Relaxed surfaces of Ba5ScNb15O23F2 (I4mm)

Miller indices refer to the conventional cell with roughly a = 4.2 Å, c = 71.4 Å. A slab's termination, or an adsorbate's site, needn't be the most stable one. Unless it was free, the lattice is the bulk crystal's, which may come from another functional.

A (001) slab (5 Ba, 2 F, 15 Nb, 23 O and 1 Sc atoms), relaxed in r2SCAN with the first 36 atoms held:
46
Lattice="4.2028 0 0 0 4.2028 0 0 0 49.3602" pbc="T T F"
O 0 0 12.418
Ba 2.101 2.101 12.453
O 2.101 0 14.427
O 0 2.101 14.427
Nb 0 0 14.55
Nb 2.101 0 16.518
Nb 0 2.101 16.518
O 2.101 2.101 16.594
Nb 0 0 18.658
O 2.101 0 18.651
O 0 2.101 18.651
O 2.101 2.101 20.715
Nb 2.101 0 20.789
Nb 0 2.101 20.789
Nb 0 0 22.781
O 2.101 0 22.871
O 0 2.101 22.871
O 0 0 24.873
Ba 2.101 2.101 24.89
O 2.101 0 26.86
O 0 2.101 26.86
Nb 0 0 26.958
Nb 2.101 0 28.972
Nb 0 2.101 28.972
O 2.101 2.101 28.975
Nb 0 0 30.99
O 2.101 0 31.085
O 0 2.101 31.085
O 0 0 33.07
Ba 2.101 2.101 33.051
O 2.101 0 35.071
O 0 2.101 35.071
Nb 0 0 35.151
Nb 2.101 0 37.157
Nb 0 2.101 37.157
O 2.101 2.101 37.184
F 0 0 8.122
Ba 2.101 2.101 8.609
O 2.101 0 10.21
O 0 2.101 10.21
Sc 0 0 10.423
Nb 0 0 39.072
O 2.101 0 39.33
O 0 2.101 39.33
Ba 2.101 2.101 40.984
F 0 0 41.354

A (101) slab (15 Ba, 6 F, 45 Nb, 69 O and 3 Sc atoms), relaxed in r2SCAN with the first 50 atoms held:
138
Lattice="4.2028 0 0 -2.1014 35.7517 0 0 0 28.261" pbc="T T F"
Nb 2.101 28.854 11.843
Nb 0 30.764 11.955
O 2.101 31.016 11.97
F 0 33.15 12.096
Ba 2.101 0.219 12.262
O 0 1.785 12.354
Ba 2.101 4.069 12.488
O 0 6.039 12.604
Nb 0 8.127 12.727
O 2.101 8.203 12.732
O 0 10.256 12.853
O 2.101 12.317 12.974
Nb 0 12.39 12.978
O 0 14.469 13.101
Ba 2.101 16.484 13.219
O 0 18.451 13.335
Nb 0 20.559 13.459
O 2.101 20.562 13.459
O 0 22.669 13.583
Ba 2.101 24.631 13.699
O 0 26.648 13.818
Nb 0 28.73 13.94
O 2.101 28.757 13.942
O 0 30.892 14.068
Ba 2.101 32.53 14.164
F 2.101 35.152 14.318
O 2.101 1.661 14.452
Sc 0 1.955 14.469
O 0 3.911 14.584
O 2.101 5.916 14.702
Nb 0 6.039 14.709
Nb 2.101 8.003 14.825
Nb 0 10.14 14.951
O 2.101 10.132 14.95
Nb 2.101 12.267 15.076
Nb 0 14.256 15.193
O 2.101 14.346 15.198
O 0 16.344 15.316
O 2.101 18.327 15.433
Nb 0 18.425 15.439
Nb 2.101 20.436 15.557
Nb 0 22.45 15.676
O 2.101 22.545 15.681
O 0 24.527 15.798
O 2.101 26.525 15.916
Nb 0 26.604 15.92
Nb 2.101 28.607 16.038
Nb 0 30.517 16.151
O 2.101 30.769 16.165
F 0 32.902 16.291
Ba 2.101 0.568 8.166
O 0 2.069 8.195
F 0 33.754 8.448
Ba 2.101 4.403 8.523
O 0 6.322 8.462
O 2.101 8.395 8.521
Nb 0 8.391 8.636
O 0 10.506 8.657
O 2.101 12.616 8.771
Nb 0 12.631 8.883
O 0 14.678 8.936
Ba 2.101 16.709 9.179
O 0 18.694 9.183
O 2.101 20.801 9.25
Nb 0 20.79 9.367
O 0 22.9 9.434
Ba 2.101 24.86 9.654
O 0 26.875 9.661
Ba 2.101 32.651 9.682
O 2.101 28.994 9.759
Nb 0 28.923 9.87
O 0 31.051 9.958
F 2.101 35.526 10.137
O 2.101 2.023 10.267
Sc 0 2.207 10.278
O 0 4.2 10.348
O 2.101 6.179 10.546
Nb 0 6.329 10.491
Nb 2.101 8.282 10.556
Nb 0 10.393 10.664
O 2.101 10.383 10.809
Nb 2.101 12.509 10.802
Nb 0 14.478 10.948
O 2.101 14.594 11.031
O 0 16.587 11.034
Nb 0 18.686 11.184
O 2.101 18.564 11.268
Nb 2.101 20.681 11.296
Nb 0 22.675 11.421
O 2.101 22.788 11.515
O 0 24.77 11.53
Nb 0 26.858 11.678
O 2.101 26.748 11.764
Ba 0 35.662 16.518
O 0 1.657 16.552
Ba 2.101 3.751 16.71
O 0 5.834 16.831
O 2.101 7.997 16.948
Nb 0 7.911 17.015
O 0 10.028 17.101
O 2.101 12.06 17.191
Nb 0 12.139 17.265
O 0 14.229 17.327
Ba 2.101 16.22 17.453
O 0 18.194 17.558
Nb 0 20.296 17.738
O 2.101 20.301 17.68
O 0 22.403 17.812
Ba 2.101 24.381 17.934
O 0 26.371 18.036
F 2.101 34.784 18.003
O 2.101 28.446 18.148
Nb 0 28.453 18.227
O 0 30.594 18.34
Sc 0 1.815 18.531
Ba 2.101 32.307 18.49
O 2.101 1.5 18.576
O 0 3.777 18.596
Nb 0 5.811 18.813
Nb 2.101 7.837 18.962
O 2.101 5.775 19.073
Nb 0 9.914 19.14
Nb 2.101 11.997 19.211
Nb 0 14.031 19.313
O 0 16.085 19.391
O 2.101 14.037 19.532
O 2.101 9.888 19.56
Nb 0 18.132 19.551
Nb 2.101 20.166 19.686
O 2.101 18.083 19.773
Nb 0 22.21 19.799
O 0 24.247 19.868
O 2.101 22.218 20.044
Nb 0 26.281 20.039
O 2.101 26.216 20.237
Nb 2.101 28.28 20.154
Nb 0 30.144 20.367
O 2.101 30.31 20.635

A (100) slab (25 Ba, 10 F, 75 Nb, 115 O and 5 Sc atoms), relaxed in r2SCAN:
230
Lattice="4.2028 0 0 0 71.3798 0 0 0 24.2056" pbc="T T F"
O 2.101 10.704 7.514
O 2.101 23.026 7.749
O 2.101 31.166 7.658
O 2.101 6.572 7.758
O 2.101 14.839 7.774
O 2.101 18.89 7.754
O 2.101 27.04 7.776
Ba 0 68.315 7.818
O 2.101 2.195 7.943
Nb 0 10.704 7.933
Nb 0 30.904 7.908
O 2.101 37.849 7.94
O 0 44.26 7.901
O 2.101 46.369 7.91
O 0 48.475 7.901
O 2.101 50.534 7.933
O 2.101 54.523 7.94
O 0 56.615 7.888
O 2.101 58.704 7.947
O 2.101 62.674 7.908
O 0 64.81 7.862
O 2.101 66.911 7.941
Sc 0 2.613 8.05
Nb 0 6.608 8.021
Nb 2.101 8.623 7.984
Nb 2.101 12.787 7.979
Nb 0 14.822 7.994
O 0 16.87 8.018
Nb 0 18.924 7.994
Nb 2.101 20.958 7.985
Nb 0 22.995 7.996
O 0 25.048 8.027
Nb 0 27.083 8.002
Nb 2.101 29.091 7.987
Ba 0 36.408 7.976
O 2.101 42.189 7.953
Nb 2.101 44.269 8.012
Nb 2.101 48.498 8.002
Ba 0 52.544 8.045
Nb 2.101 56.606 7.995
Ba 0 60.64 8.041
Nb 2.101 64.705 7.98
O 0 4.545 8.122
Ba 0 40.35 8.112
F 0 33.733 8.396
F 0 70.713 8.583
Ba 2.101 0.487 9.936
Nb 0 12.816 9.947
Nb 0 20.961 9.947
Ba 2.101 33.016 9.864
O 2.101 40.177 9.945
Nb 2.101 46.384 9.936
Nb 0 48.49 9.944
O 2.101 52.552 9.923
Nb 0 56.615 9.947
O 2.101 60.681 9.925
Nb 2.101 62.77 9.937
O 0 2.252 9.993
Ba 2.101 4.425 10.022
O 0 6.499 9.997
Nb 0 8.589 9.952
O 2.101 8.681 10.004
O 0 10.701 9.971
O 2.101 12.73 9.998
O 0 14.909 9.984
Ba 2.101 16.882 9.971
O 0 18.852 9.984
O 2.101 20.961 9.996
O 0 23.072 9.985
Ba 2.101 25.045 9.975
O 0 27.046 9.993
O 2.101 29.096 10.002
Nb 0 29.157 9.956
O 0 31.29 9.965
O 0 37.948 10.003
Sc 2.101 38.198 10.001
O 0 42.168 10.048
Nb 2.101 42.332 9.995
Nb 0 44.273 9.95
Nb 2.101 50.452 9.971
O 0 50.583 10.027
O 0 54.507 10.028
Nb 2.101 54.629 9.954
Nb 2.101 58.597 9.961
O 0 58.725 10.03
O 0 62.653 10.009
Nb 0 64.751 9.953
Nb 2.101 66.653 9.995
O 0 66.906 10.027
F 2.101 35.706 10.083
O 0 46.377 10.054
F 2.101 68.963 10.149
O 2.101 2.206 12.103
Sc 0 2.46 12.103
O 0 4.464 12.103
O 2.101 6.48 12.103
Nb 0 6.594 12.103
Nb 2.101 8.568 12.103
Nb 0 10.706 12.103
O 2.101 10.694 12.103
Nb 2.101 12.814 12.103
Nb 0 14.801 12.103
O 2.101 14.904 12.103
O 0 16.883 12.103
O 2.101 18.857 12.103
Nb 0 18.962 12.103
Nb 2.101 20.96 12.103
Nb 0 22.961 12.103
O 2.101 23.065 12.103
O 0 25.049 12.103
O 2.101 27.048 12.103
Nb 0 27.121 12.103
Nb 2.101 29.158 12.103
Nb 0 31.059 12.103
O 2.101 31.296 12.103
F 0 33.425 12.103
Ba 0 36.309 12.103
O 2.101 37.947 12.103
Ba 0 40.212 12.103
O 2.101 42.174 12.103
O 0 44.333 12.103
Nb 2.101 44.283 12.103
O 2.101 46.381 12.103
O 0 48.436 12.103
Nb 2.101 48.497 12.103
O 2.101 50.582 12.103
Ba 0 52.553 12.103
O 2.101 54.522 12.103
O 0 56.615 12.103
Nb 2.101 56.617 12.103
O 2.101 58.716 12.103
Ba 0 60.688 12.103
O 2.101 62.664 12.103
Nb 2.101 64.727 12.103
O 0 64.752 12.103
O 2.101 66.884 12.103
Ba 0 68.667 12.103
F 0 71.341 12.103
F 2.101 35.706 14.123
F 2.101 68.963 14.056
O 0 2.252 14.212
Ba 2.101 4.425 14.183
O 0 6.499 14.209
O 2.101 8.681 14.202
O 0 10.701 14.234
O 2.101 12.73 14.207
O 0 14.909 14.221
Ba 2.101 16.882 14.235
O 0 18.852 14.221
O 2.101 20.961 14.209
O 0 23.072 14.221
Ba 2.101 25.045 14.231
O 0 27.046 14.213
O 2.101 29.096 14.204
O 0 31.29 14.24
O 0 37.948 14.202
Sc 2.101 38.198 14.205
O 0 42.168 14.158
Nb 2.101 42.332 14.211
O 0 46.377 14.151
Nb 2.101 50.452 14.235
O 0 50.583 14.179
O 0 54.507 14.177
Nb 2.101 58.597 14.245
O 0 58.725 14.176
O 0 62.653 14.197
Nb 2.101 66.653 14.21
O 0 66.906 14.179
Ba 2.101 0.487 14.27
Nb 0 8.589 14.254
Nb 0 12.816 14.259
Nb 0 20.961 14.259
Nb 0 29.157 14.25
Ba 2.101 33.016 14.342
O 2.101 40.177 14.26
Nb 0 44.273 14.255
Nb 2.101 46.384 14.27
Nb 0 48.49 14.261
O 2.101 52.552 14.282
Nb 2.101 54.629 14.252
Nb 0 56.615 14.258
O 2.101 60.681 14.28
Nb 2.101 62.77 14.269
Nb 0 64.751 14.253
F 0 70.713 15.623
F 0 33.733 15.809
O 0 4.545 16.084
Ba 0 40.35 16.093
Sc 0 2.613 16.156
Nb 0 6.608 16.184
Nb 2.101 8.623 16.222
Nb 2.101 12.787 16.226
Nb 0 14.822 16.212
O 0 16.87 16.187
Nb 0 18.924 16.211
Nb 2.101 20.958 16.221
Nb 0 22.995 16.21
O 0 25.048 16.179
Nb 0 27.083 16.204
Nb 2.101 29.091 16.219
Ba 0 36.408 16.229
Nb 2.101 44.269 16.194
Nb 2.101 48.498 16.203
Ba 0 52.544 16.16
Nb 2.101 56.606 16.211
Ba 0 60.64 16.164
Nb 2.101 64.705 16.225
O 2.101 2.195 16.263
Nb 0 10.704 16.273
Nb 0 30.904 16.297
O 2.101 37.849 16.266
O 2.101 42.189 16.252
O 0 44.26 16.304
O 2.101 46.369 16.295
O 0 48.475 16.305
O 2.101 50.534 16.273
O 2.101 54.523 16.265
O 0 56.615 16.317
O 2.101 58.704 16.258
O 2.101 62.674 16.298
O 0 64.81 16.343
O 2.101 66.911 16.265
O 2.101 6.572 16.448
O 2.101 14.839 16.431
O 2.101 27.04 16.429
Ba 0 68.315 16.388
O 2.101 18.89 16.452
O 2.101 23.026 16.456
O 2.101 31.166 16.548
O 2.101 10.704 16.692

A (101) slab (15 Ba, 6 F, 45 Nb, 69 O and 3 Sc atoms), relaxed in r2SCAN with the first 49 atoms held:
138
Lattice="4.2028 0 0 -2.1014 35.7517 0 0 0 28.2535" pbc="T T F"
F 2.101 35.399 11.962
O 2.101 1.908 12.096
Sc 0 2.202 12.113
O 0 4.158 12.228
O 2.101 6.163 12.346
Nb 0 6.286 12.353
Nb 2.101 8.25 12.469
Nb 0 10.387 12.595
O 2.101 10.379 12.594
Nb 2.101 12.514 12.72
Nb 0 14.503 12.837
O 2.101 14.593 12.842
O 0 16.591 12.96
O 2.101 18.575 13.077
Nb 0 18.672 13.083
Nb 2.101 20.683 13.201
Nb 0 22.697 13.32
O 2.101 22.792 13.325
O 0 24.774 13.442
O 2.101 26.772 13.559
Nb 0 26.851 13.564
Nb 2.101 28.854 13.682
Nb 0 30.764 13.795
O 2.101 31.016 13.809
F 0 33.15 13.935
Ba 2.101 0.219 14.101
O 0 1.785 14.193
Ba 2.101 4.069 14.328
O 0 6.039 14.444
Nb 0 8.127 14.567
O 2.101 8.203 14.571
O 0 10.256 14.692
O 2.101 12.317 14.813
Nb 0 12.39 14.818
O 0 14.469 14.94
Ba 2.101 16.484 15.059
O 0 18.451 15.175
Nb 0 20.559 15.299
O 2.101 20.562 15.299
O 0 22.669 15.423
Ba 2.101 24.631 15.538
O 0 26.648 15.657
Nb 0 28.73 15.78
O 2.101 28.757 15.781
O 0 30.892 15.907
Ba 2.101 32.53 16.004
F 2.101 35.152 16.158
O 2.101 1.661 16.291
Sc 0 1.955 16.308
O 2.101 2.082 7.96
O 2.101 6.519 8.017
O 2.101 10.672 7.997
Sc 0 2.565 8.067
Nb 0 6.581 8.246
O 0 4.454 8.293
Nb 2.101 8.564 8.338
Nb 0 10.646 8.409
O 2.101 14.796 8.504
Nb 2.101 12.731 8.582
Nb 0 14.764 8.719
O 2.101 18.85 8.736
O 0 16.815 8.883
Nb 0 18.87 8.964
O 2.101 22.991 8.963
Nb 2.101 20.909 9.069
Nb 0 22.958 9.2
O 2.101 27.004 9.208
O 0 24.991 9.365
Nb 0 27.04 9.431
O 2.101 31.137 9.361
Nb 2.101 29.044 9.537
Nb 0 30.896 9.586
Ba 2.101 0.392 9.959
O 0 1.948 9.973
Ba 2.101 4.362 10.119
F 0 33.379 10.077
O 0 6.328 10.233
Nb 0 8.414 10.284
O 2.101 8.492 10.361
O 0 10.523 10.446
Nb 0 12.644 10.532
O 2.101 12.554 10.595
O 0 14.726 10.715
Ba 2.101 16.72 10.822
O 0 18.695 10.95
Nb 0 20.804 11.019
O 2.101 20.803 11.076
O 0 22.906 11.194
Ba 2.101 24.892 11.3
O 0 26.877 11.429
Nb 0 28.97 11.484
O 2.101 28.948 11.554
O 0 31.09 11.657
Ba 2.101 32.774 11.652
O 0 3.944 16.399
O 2.101 5.927 16.497
Nb 0 6.065 16.576
Nb 2.101 8.016 16.741
O 2.101 10.137 16.736
Nb 0 10.131 16.884
Nb 2.101 12.247 16.993
O 2.101 14.346 17.011
Nb 0 14.221 17.081
O 0 16.327 17.243
O 2.101 18.318 17.241
Nb 0 18.43 17.338
Nb 2.101 20.425 17.46
O 2.101 22.542 17.491
Nb 0 22.42 17.569
O 0 24.515 17.715
O 2.101 26.5 17.733
Nb 0 26.608 17.824
Nb 2.101 28.584 17.951
Nb 0 30.487 18.028
O 2.101 30.735 18.005
F 0 32.788 18.045
O 0 1.721 18.348
Ba 2.101 3.857 18.305
Ba 2.101 0.013 18.411
O 0 5.823 18.582
Nb 0 7.892 18.658
O 2.101 7.892 18.772
O 0 10.005 18.888
Nb 0 12.139 18.913
O 2.101 12.115 19.021
O 0 14.182 19.101
Ba 2.101 16.229 19.098
O 0 18.204 19.327
Nb 0 20.305 19.389
O 2.101 20.304 19.507
O 0 22.409 19.571
Ba 2.101 24.36 19.585
F 2.101 34.442 19.686
O 0 26.377 19.839
Nb 0 28.412 19.899
O 2.101 28.503 20.026
O 0 30.602 20.081
Ba 2.101 32.018 20.298

A (103) slab (15 Ba, 6 F, 45 Nb, 69 O and 3 Sc atoms), relaxed in r2SCAN with the first 58 atoms held:
138
Lattice="4.2028 0 0 -2.1014 36.2424 0 0 0 29.3835" pbc="T T F"
O 0 23.22 12.118
Sc 0 0.223 12.324
O 0 36.175 12.273
O 0 12.811 12.414
O 2.101 25.191 12.467
Nb 0 25.269 12.48
O 0 2.152 12.665
Ba 2.101 14.799 12.765
Nb 2.101 27.245 12.829
O 2.101 4.13 13.014
Nb 0 4.251 13.036
O 0 16.739 13.108
Nb 0 29.129 13.162
O 2.101 29.378 13.206
Nb 2.101 6.189 13.378
Nb 0 18.819 13.475
O 2.101 18.822 13.475
F 0 31.482 13.578
O 2.101 8.289 13.749
Nb 0 8.297 13.75
O 0 20.9 13.842
Nb 2.101 10.395 14.121
Ba 0 34.266 14.07
Ba 2.101 22.835 14.184
O 2.101 35.81 14.342
Nb 0 12.357 14.467
O 2.101 12.446 14.483
O 0 24.825 14.536
Ba 2.101 1.821 14.74
O 0 14.417 14.831
Nb 0 26.879 14.899
O 2.101 26.906 14.903
O 0 3.764 15.084
O 2.101 16.374 15.177
Nb 0 16.47 15.194
O 0 29.012 15.275
Nb 0 5.824 15.447
O 2.101 5.898 15.461
Nb 2.101 18.453 15.544
Ba 2.101 30.628 15.561
O 0 7.924 15.818
Nb 0 20.44 15.895
O 2.101 20.534 15.912
F 2.101 33.214 16.018
Nb 0 10.029 16.19
O 2.101 9.957 16.177
O 0 22.489 16.257
O 0 35.444 16.412
Sc 2.101 35.734 16.463
O 0 12.08 16.553
Nb 0 24.538 16.619
O 2.101 24.46 16.605
O 0 1.421 16.804
Ba 2.101 14.068 16.904
Nb 2.101 26.514 16.968
O 2.101 3.399 17.153
Nb 0 3.52 17.174
O 0 16.008 17.246
O 2.101 11.623 7.819
Nb 0 11.782 7.975
O 2.101 0.608 8.156
Sc 0 1.06 8.332
O 0 13.683 8.333
O 0 2.921 8.766
O 2.101 4.96 8.777
Ba 2.101 15.605 8.809
Nb 0 4.997 9.007
O 0 17.473 9.029
Nb 2.101 6.958 9.331
O 2.101 19.56 9.326
O 2.101 9.042 9.428
Nb 0 19.549 9.445
Nb 0 9.042 9.628
Nb 2.101 11.155 9.841
O 0 21.633 9.76
F 0 32.348 9.922
Ba 0 34.923 10.007
O 0 0.304 10.173
Ba 2.101 23.56 10.204
Nb 0 13.111 10.325
O 2.101 13.189 10.375
O 0 25.511 10.455
Ba 2.101 2.549 10.587
O 0 15.171 10.682
O 2.101 27.611 10.778
O 0 4.525 10.942
Nb 0 27.518 10.884
Nb 0 17.247 11.028
O 2.101 17.109 11.075
Ba 2.101 31.214 11.067
O 0 29.615 11.21
Nb 0 6.597 11.261
O 2.101 6.659 11.326
Nb 2.101 19.208 11.349
O 0 8.673 11.65
Nb 0 21.166 11.709
O 2.101 21.27 11.81
F 2.101 34.024 11.813
O 2.101 10.692 12.001
Nb 0 10.771 12.032
Nb 0 28.382 17.334
O 2.101 28.601 17.402
Nb 2.101 5.44 17.613
O 2.101 18.078 17.634
F 0 30.647 17.609
Nb 0 18.069 17.688
O 2.101 7.6 17.991
O 0 20.149 18.013
Nb 0 7.605 18.056
Nb 2.101 9.685 18.151
Ba 0 33.587 18.314
Ba 2.101 22.092 18.356
Nb 0 11.672 18.496
O 2.101 35.293 18.466
Ba 2.101 1.091 18.684
O 2.101 11.675 18.716
O 0 24.043 18.694
O 0 13.703 18.819
Nb 0 26.084 19.132
O 2.101 26.085 19.051
O 0 2.961 19.162
Nb 0 15.701 19.225
O 2.101 15.628 19.433
F 2.101 32.242 19.371
Nb 0 4.936 19.485
O 0 28.188 19.513
O 2.101 4.981 19.584
Nb 2.101 17.704 19.608
O 0 6.939 19.79
Ba 2.101 29.833 19.843
Nb 0 19.716 19.964
O 2.101 19.696 20.21
O 0 21.723 20.274
Nb 0 23.718 20.675
O 2.101 23.622 20.863
Nb 2.101 25.678 21.023
Nb 0 27.485 21.474
O 2.101 27.62 21.769

A (102) slab (25 Ba, 10 F, 75 Nb, 115 O and 5 Sc atoms), relaxed in r2SCAN with the first 99 atoms held:
230
Lattice="4.2028 0 0 0 71.873 0 0 0 28.057" pbc="T T F"
F 0 71.276 11.809
O 0 18.479 11.94
Ba 0 36.032 11.891
O 0 54.415 11.94
Nb 2.101 54.513 11.951
O 2.101 1.652 12.074
Sc 0 1.945 12.108
O 2.101 37.589 12.074
Nb 0 20.577 12.187
O 2.101 20.579 12.187
Nb 0 56.513 12.187
O 0 3.891 12.338
Ba 0 39.861 12.342
O 0 22.675 12.434
Nb 2.101 58.517 12.422
O 0 58.611 12.434
O 2.101 5.885 12.572
Nb 0 6.008 12.587
O 2.101 41.822 12.572
Ba 2.101 24.627 12.664
O 2.101 60.583 12.666
Nb 2.101 7.962 12.817
Nb 2.101 43.899 12.817
O 0 43.974 12.826
O 0 26.634 12.9
O 0 62.571 12.9
Nb 2.101 62.649 12.909
Nb 0 10.088 13.067
O 2.101 10.08 13.066
Nb 0 28.705 13.144
O 2.101 28.732 13.147
O 2.101 46.017 13.066
Nb 0 64.642 13.144
Nb 2.101 12.204 13.316
O 0 48.067 13.308
Nb 2.101 48.14 13.316
O 0 30.856 13.397
Nb 2.101 66.542 13.368
O 0 66.793 13.397
Nb 0 14.182 13.549
O 2.101 14.272 13.56
Ba 2.101 32.486 13.589
O 2.101 50.209 13.56
F 2.101 68.916 13.647
O 0 16.26 13.794
Ba 0 52.213 13.796
F 2.101 35.094 13.896
O 2.101 18.233 14.026
Nb 0 18.33 14.038
O 2.101 54.17 14.026
Ba 2.101 71.723 13.978
O 0 1.407 14.161
O 0 37.343 14.161
Sc 2.101 37.635 14.195
Nb 2.101 20.331 14.273
O 0 56.27 14.274
Nb 2.101 56.267 14.273
Ba 2.101 3.679 14.429
O 2.101 39.581 14.424
Nb 0 22.334 14.509
O 2.101 22.429 14.521
O 2.101 58.366 14.521
O 0 5.64 14.659
O 0 41.576 14.659
Nb 2.101 41.699 14.674
O 0 24.401 14.753
Ba 0 60.318 14.751
Nb 0 7.717 14.904
O 2.101 7.792 14.913
Nb 0 43.653 14.904
O 2.101 26.388 14.987
Nb 0 26.467 14.996
O 2.101 62.325 14.987
O 0 9.834 15.153
Nb 2.101 28.46 15.231
O 0 45.771 15.153
Nb 2.101 45.778 15.154
O 0 64.423 15.234
Nb 2.101 64.396 15.231
O 2.101 11.885 15.395
Nb 0 11.958 15.403
Nb 0 47.894 15.403
Nb 0 30.36 15.455
O 2.101 30.611 15.484
O 2.101 66.547 15.484
O 0 14.026 15.647
Nb 2.101 49.873 15.636
O 0 49.963 15.647
F 0 32.733 15.734
Ba 0 68.177 15.676
Ba 2.101 16.031 15.883
O 2.101 51.951 15.881
F 0 70.785 15.983
O 0 17.987 16.113
Ba 0 35.54 16.065
O 0 53.924 16.113
Nb 2.101 54.021 16.125
O 2.101 1.161 16.248
O 2.101 37.097 16.248
O 2.101 2.097 7.942
Sc 0 2.556 8.088
O 2.101 6.505 8.278
O 0 4.438 8.415
Nb 0 6.544 8.519
O 2.101 10.645 8.516
O 2.101 42.602 8.583
Nb 2.101 8.522 8.729
O 0 44.57 8.69
Nb 2.101 44.604 8.767
Nb 0 10.594 8.928
O 2.101 46.637 8.909
Nb 2.101 12.666 9.22
O 0 48.682 9.157
O 2.101 14.73 9.258
Nb 2.101 48.709 9.273
O 2.101 50.732 9.438
Nb 0 14.691 9.477
O 2.101 18.773 9.745
O 0 16.731 9.754
Ba 0 52.71 9.781
Ba 2.101 0.262 9.883
O 2.101 54.672 9.94
F 2.101 69.569 9.933
O 0 1.876 9.967
Nb 0 18.781 9.977
O 0 37.744 10.018
O 0 56.758 10.134
Ba 2.101 4.192 10.234
Nb 2.101 20.806 10.198
O 2.101 22.89 10.227
Sc 2.101 38.221 10.153
Nb 2.101 56.746 10.247
Nb 2.101 42.119 10.388
O 2.101 58.839 10.431
O 0 6.169 10.481
Nb 0 22.836 10.454
O 2.101 40.067 10.504
O 0 42.104 10.56
Nb 0 8.25 10.675
O 2.101 8.334 10.742
O 0 24.872 10.716
O 2.101 26.902 10.707
Nb 0 44.182 10.682
Ba 0 60.788 10.73
O 0 10.347 10.949
Nb 0 26.906 10.931
Nb 2.101 46.276 10.94
O 2.101 62.769 10.869
O 0 46.303 11.047
O 2.101 31.018 11.12
O 0 64.888 11.071
Ba 0 68.487 11.147
O 2.101 12.366 11.217
Nb 0 12.454 11.172
Nb 2.101 28.924 11.151
Nb 0 48.425 11.171
Nb 2.101 64.793 11.179
Nb 0 30.786 11.34
Nb 2.101 50.37 11.449
O 2.101 66.909 11.39
O 0 14.532 11.459
O 0 50.491 11.53
Ba 2.101 16.511 11.674
O 2.101 52.458 11.683
F 0 33.135 11.909
Sc 0 1.409 16.283
Ba 0 39.401 16.333
Nb 0 20.074 16.416
O 2.101 20.078 16.363
Nb 0 56.007 16.417
O 0 3.439 16.532
O 0 22.172 16.631
Nb 2.101 57.988 16.646
O 0 58.119 16.576
Nb 0 5.659 16.724
O 2.101 41.383 16.685
Nb 2.101 43.44 16.847
Nb 2.101 7.544 16.931
Ba 2.101 24.122 16.87
O 0 43.437 16.948
O 2.101 60.066 16.917
O 2.101 5.451 16.954
O 0 62.053 17.044
O 0 26.103 17.079
Nb 2.101 62.152 17.145
Nb 0 9.614 17.172
O 2.101 45.538 17.173
O 2.101 28.169 17.309
Nb 2.101 47.654 17.339
Nb 2.101 11.692 17.393
Nb 0 28.185 17.377
F 2.101 34.314 17.362
O 0 47.629 17.439
Nb 0 64.129 17.374
O 2.101 9.563 17.578
Nb 0 13.726 17.607
O 0 30.299 17.642
Nb 2.101 66.028 17.575
O 0 66.27 17.572
O 2.101 49.69 17.66
F 2.101 68.351 17.667
O 2.101 13.714 17.824
O 0 15.764 17.82
Ba 0 51.719 17.805
Ba 2.101 31.978 17.877
Nb 0 17.805 18.099
O 2.101 53.675 18.118
Ba 2.101 71.128 18.242
O 0 1.08 18.3
Ba 2.101 3.018 18.288
O 2.101 17.739 18.326
Nb 2.101 55.756 18.33
Nb 2.101 19.82 18.359
O 0 55.753 18.451
Nb 0 21.843 18.596
O 2.101 57.847 18.643
O 0 23.878 18.802
Ba 0 59.805 18.775
O 2.101 21.841 18.853
Nb 0 25.895 19.062
O 2.101 61.803 19.141
O 2.101 25.813 19.269
Nb 2.101 27.874 19.299
Nb 2.101 63.832 19.317
O 0 63.922 19.448
F 0 69.812 19.374
Nb 0 29.695 19.645
O 2.101 66.004 19.63
O 2.101 29.846 19.946
Ba 0 67.355 20.007
